Relaxed point defects in BeCd3Se4 (I-42m)

Each is one defect in a periodic cell, named by the atoms that it adds and removes. Nearby atoms may have rearranged, and its site needn't be the most stable one. Unless it was free, the lattice is the bulk crystal's, which may come from another functional.

One Se vacancy (Be8Cd24Se31), relaxed in r2SCAN+rVV10:
63
Lattice="-11.7373 0 0 0 -11.7373 0 17.6059 17.6059 11.6083" pbc="T T T"
Be 0.013 -5.956 0.022
Be -5.889 -5.889 0.037
Be -5.956 0.013 0.022
Cd -2.945 -8.798 0.088
Cd -8.798 -2.945 0.088
Cd -9.064 -9.064 0.487
Se -7.202 -7.202 1.314
Se 1.296 -4.611 1.326
Se -1.314 -1.314 1.306
Se -4.611 1.296 1.326
Se -1.16 -7.314 1.379
Se -4.588 -4.588 1.359
Se -7.314 -1.16 1.379
Cd 2.647 0.523 2.62
Cd 0.523 2.647 2.62
Cd -2.851 -5.924 2.878
Cd 2.964 -5.878 2.943
Cd -5.924 -2.851 2.878
Cd 0.088 -2.915 2.927
Cd -2.915 0.088 2.927
Cd -5.878 2.964 2.943
Se 1.725 -1.456 4.356
Se -1.456 1.725 4.356
Se -1.617 -4.207 4.462
Se 4.231 -4.19 4.512
Se -4.207 -1.617 4.462
Se 4.217 1.644 4.515
Se -4.19 4.231 4.512
Se 1.644 4.217 4.515
Be -2.913 -2.913 5.777
Be 2.931 -2.837 5.755
Cd 0.015 0.015 5.765
Cd 5.875 0.003 5.773
Be -2.837 2.931 5.755
Be 2.964 2.964 5.825
Cd 0.003 5.875 5.773
Cd 5.87 5.87 5.793
Se 1.648 1.648 7.129
Se 7.598 1.584 7.08
Se 10.12 4.243 7.123
Se 7.522 7.522 7.075
Se 1.584 7.598 7.08
Se 4.243 10.12 7.123
Se 10.118 10.118 7.094
Se 4.249 4.249 7.156
Cd 5.912 2.848 8.653
Cd 11.74 2.923 8.727
Cd 2.848 5.912 8.653
Cd 8.826 5.917 8.693
Cd 5.917 8.826 8.693
Cd 2.923 11.74 8.727
Cd 11.662 8.803 8.784
Cd 8.803 11.662 8.784
Se 7.176 4.549 10.28
Se 12.999 4.603 10.328
Se 4.549 7.176 10.28
Se 13.039 10.432 10.343
Se 4.603 12.999 10.328
Se 10.432 13.039 10.343
Se 10.303 7.23 10.429
Se 7.23 10.303 10.429
Be 5.505 5.505 11.241
Cd 14.625 14.625 11.601
